Relaxed structures: P63/mmc VP(10-10) on Cmce Ga(001)

5 cells of VP(10-10) on 6 of Ga(001), with [2-42-3] along [100]; the film is strained by +3.2% and +1.1% in the plane and −2.0% along its normal. The learned potential PET-MAD placed the film on the substrate, for up to three pairs of terminations. DFT then relaxed up to 6 Å on each side of the interface, with the rest of the substrate held and the rest of the film rigid, and the same atoms of each slab alone.

The interface (72 Ga, 50 P and 50 V atoms), relaxed in r2SCAN+rVV10:
172
Lattice="-4.539 -7.6897 0 8.636 -7.6897 0 0 0 38.4" pbc="T T F"
Ga 4.007 -13.502 6.602
Ga -0.287 -10.835 6.578
Ga 4.105 -10.835 6.578
Ga 1.885 -9.657 6.602
Ga 6.276 -9.657 6.602
Ga -2.409 -6.99 6.578
Ga 1.983 -6.99 6.578
Ga 6.375 -6.99 6.578
Ga -0.237 -5.812 6.602
Ga 4.154 -5.812 6.602
Ga -0.139 -3.145 6.578
Ga 2.032 -1.967 6.602
Ga 2.947 -12.01 8.599
Ga -3.567 -8.165 8.599
Ga 0.825 -8.165 8.599
Ga 5.216 -8.165 8.599
Ga -1.298 -4.32 8.599
Ga 3.094 -4.32 8.599
Ga 0.852 -10.807 9.134
Ga 5.244 -10.807 9.134
Ga -1.27 -6.962 9.134
Ga 3.122 -6.962 9.134
Ga 7.513 -6.962 9.134
Ga 0.999 -3.117 9.134
Ga 4.214 -12.857 10.778
Ga -2.3 -9.013 10.778
Ga 2.092 -9.013 10.778
Ga 6.484 -9.013 10.778
Ga -0.03 -5.168 10.778
Ga 4.362 -5.168 10.778
Ga -0.266 -10.212 11.496
Ga 4.125 -10.212 11.496
Ga -2.389 -6.367 11.496
Ga 2.003 -6.367 11.496
Ga 6.395 -6.367 11.496
Ga -0.119 -2.522 11.496
Ga 2.99 -12.134 12.983
Ga -3.523 -8.289 12.983
Ga 0.868 -8.289 12.983
Ga 5.26 -8.289 12.983
Ga -1.254 -4.444 12.983
Ga 3.138 -4.444 12.983
Ga 0.929 -10.994 13.738
Ga 7.581 -7.193 13.74
Ga -1.166 -7.119 13.735
Ga 1.132 -3.25 13.735
Ga 5.335 -10.949 13.799
Ga 3.263 -7.05 13.77
Ga 4.356 -13.007 15.126
Ga 2.004 -9.081 15.227
Ga -0.003 -5.151 15.236
Ga -2.282 -8.946 15.284
Ga 6.45 -8.964 15.4
Ga 4.346 -5.166 15.49
Ga 1.928 -6.483 15.935
Ga -0.095 -2.467 15.9
Ga -0.365 -10.284 15.993
Ga 6.586 -6.219 15.999
Ga 4.179 -9.794 16.129
Ga -2.21 -6.377 16.096
Ga 3.95 -11.972 17.423
Ga 0.833 -8.465 17.528
Ga 0.096 -4.311 17.8
Ga 0.897 -1.036 17.793
Ga 6.75 -7.738 18.013
Ga 3.008 -5.667 18.033
Ga 4.019 -8.145 18.246
Ga -2.334 -5.024 18.343
Ga -0.577 -10.943 18.405
Ga 5.8 -10.155 18.403
Ga -1.408 -7.536 18.407
Ga 5.587 -5.256 18.377
P 2.054 -8.947 19.516
P 3.908 -14.987 19.583
P 3.039 -11.985 19.568
P 1.251 -5.865 19.602
P 0.55 -2.736 19.6
V -0.625 -4.66 20.433
V 1.062 -10.87 20.518
V 4.043 -10.035 20.508
V 7.231 -9.219 20.485
V -2.877 -8.531 20.47
V 0.206 -7.767 20.501
V 3.201 -6.984 20.506
V 6.49 -6.249 20.547
V 2.456 -3.963 20.484
V 4.922 -13.114 20.564
P 6.056 -11.163 21.246
P 5.227 -8.118 21.248
P 4.44 -5.111 21.24
P -0.928 -9.704 21.254
P -1.752 -6.59 21.292
P 2.561 -10.445 22.242
P 1.726 -7.373 22.237
P 0.912 -4.289 22.214
P 0.12 -1.212 22.219
P 3.403 -13.509 22.276
V 1.416 -12.37 23.073
V 4.539 -11.577 23.075
V 0.592 -9.302 23.07
V 3.704 -8.52 23.068
V 6.781 -7.754 23.075
V -3.277 -6.984 23.08
V -0.22 -6.214 23.072
V 2.883 -5.449 23.072
V -1.038 -3.127 23.065
V 2.072 -2.376 23.068
P -0.529 -11.222 23.941
P 5.656 -9.663 23.943
P -1.343 -8.144 23.944
P 4.831 -6.6 23.937
P -2.157 -5.047 23.943
P 3.793 -15.056 24.847
P 2.973 -11.98 24.847
P 2.154 -8.904 24.847
P 1.335 -5.828 24.847
P 0.515 -2.752 24.847
V 4.928 -13.132 25.719
V 1.02 -10.826 25.72
V 4.109 -10.056 25.719
V 7.198 -9.288 25.72
V -2.888 -8.518 25.719
V 0.201 -7.75 25.72
V 3.289 -6.981 25.719
V 6.378 -6.212 25.72
V -0.619 -4.674 25.72
V 2.47 -3.905 25.719
P 6.062 -11.211 26.592
P -0.935 -9.673 26.592
P 5.242 -8.135 26.592
P -1.755 -6.597 26.592
P 4.423 -5.059 26.592
P 3.384 -13.518 27.499
P 2.565 -10.442 27.499
P 1.745 -7.366 27.499
P 0.926 -4.29 27.499
P 0.107 -1.214 27.499
V 1.46 -12.358 28.362
V 4.489 -11.602 28.36
V 0.64 -9.282 28.362
V 3.67 -8.527 28.36
V 6.818 -7.744 28.362
V -3.328 -6.989 28.36
V -0.179 -6.206 28.362
V 2.85 -5.451 28.36
V -0.999 -3.13 28.362
V 2.031 -2.375 28.36
P -0.524 -11.212 29.146
P 5.654 -9.674 29.146
P -1.343 -8.136 29.146
P 4.834 -6.598 29.146
P -2.163 -5.061 29.146
P 3.795 -15.055 30.287
P 2.975 -11.979 30.287
P 2.156 -8.903 30.287
P 1.337 -5.827 30.287
P 0.517 -2.752 30.287
V 5.054 -13.105 30.892
V 0.897 -10.857 30.89
V 4.234 -10.029 30.892
V 7.075 -9.319 30.89
V -2.763 -8.491 30.892
V 0.078 -7.781 30.89
V 3.415 -6.953 30.892
V 6.256 -6.243 30.89
V -0.741 -4.705 30.89
V 2.596 -3.877 30.892
P 6.064 -11.21 31.919
P -0.933 -9.672 31.919
P 5.245 -8.134 31.919
P -1.752 -6.596 31.919
P 4.425 -5.058 31.919

The strained slab of P63/mmc VP(10-10) alone (50 P and 50 V atoms), relaxed in r2SCAN+rVV10:
100
Lattice="-4.539 -7.6897 0 8.636 -7.6897 0 0 0 25.6" pbc="T T F"
P 3.802 -15.043 6.64
P 2.983 -11.967 6.64
P 2.163 -8.892 6.64
P 1.344 -5.816 6.64
P 0.524 -2.74 6.64
V 4.85 -13.136 7.6
V 1.116 -10.799 7.6
V 4.03 -10.061 7.6
V 7.294 -9.26 7.6
V -2.967 -8.523 7.6
V 0.297 -7.722 7.6
V 3.211 -6.985 7.6
V 6.475 -6.185 7.6
V -0.523 -4.646 7.6
V 2.391 -3.909 7.6
P 6.072 -11.198 8.273
P -0.926 -9.661 8.273
P 5.252 -8.123 8.273
P -1.745 -6.585 8.273
P 4.433 -5.047 8.273
P 3.392 -13.505 9.322
P 2.573 -10.429 9.322
P 1.754 -7.353 9.322
P 0.934 -4.277 9.322
P 0.115 -1.202 9.322
V 1.413 -12.355 10.159
V 4.552 -11.579 10.159
V 0.594 -9.279 10.159
V 3.733 -8.504 10.159
V 6.771 -7.741 10.159
V -3.264 -6.966 10.16
V -0.226 -6.203 10.159
V 2.914 -5.428 10.159
V -1.045 -3.127 10.159
V 2.094 -2.352 10.159
P -0.516 -11.198 11.018
P 5.662 -9.66 11.018
P -1.335 -8.122 11.018
P 4.843 -6.584 11.018
P -2.155 -5.046 11.018
P 3.802 -15.043 11.928
P 2.982 -11.968 11.928
P 2.163 -8.892 11.928
P 1.343 -5.816 11.928
P 0.524 -2.74 11.928
V 4.937 -13.12 12.801
V 1.029 -10.813 12.801
V 4.118 -10.044 12.801
V 7.206 -9.275 12.801
V -2.88 -8.506 12.801
V 0.209 -7.737 12.801
V 3.298 -6.968 12.801
V 6.387 -6.199 12.801
V -0.61 -4.662 12.801
V 2.479 -3.892 12.801
P 6.071 -11.199 13.674
P -0.927 -9.661 13.674
P 5.251 -8.123 13.674
P -1.746 -6.585 13.674
P 4.432 -5.047 13.674
P 3.393 -13.506 14.58
P 2.574 -10.43 14.58
P 1.754 -7.354 14.58
P 0.935 -4.278 14.58
P 0.115 -1.202 14.58
V 1.469 -12.345 15.443
V 4.498 -11.59 15.441
V 0.649 -9.27 15.443
V 3.678 -8.514 15.441
V 6.827 -7.732 15.443
V -3.319 -6.976 15.441
V -0.17 -6.194 15.443
V 2.859 -5.438 15.441
V -0.99 -3.118 15.443
V 2.04 -2.362 15.441
P -0.515 -11.2 16.228
P 5.662 -9.662 16.228
P -1.335 -8.124 16.228
P 4.843 -6.586 16.228
P -2.154 -5.048 16.228
P 3.804 -15.043 17.368
P 2.984 -11.967 17.368
P 2.165 -8.891 17.368
P 1.345 -5.815 17.368
P 0.526 -2.739 17.368
V 5.063 -13.092 17.973
V 0.906 -10.845 17.972
V 4.243 -10.017 17.973
V 7.084 -9.307 17.972
V -2.754 -8.479 17.973
V 0.087 -7.769 17.972
V 3.424 -6.941 17.973
V 6.265 -6.231 17.972
V -0.733 -4.693 17.972
V 2.605 -3.865 17.973
P 6.073 -11.197 19
P -0.924 -9.659 19
P 5.254 -8.121 19
P -1.744 -6.584 19
P 4.434 -5.046 19
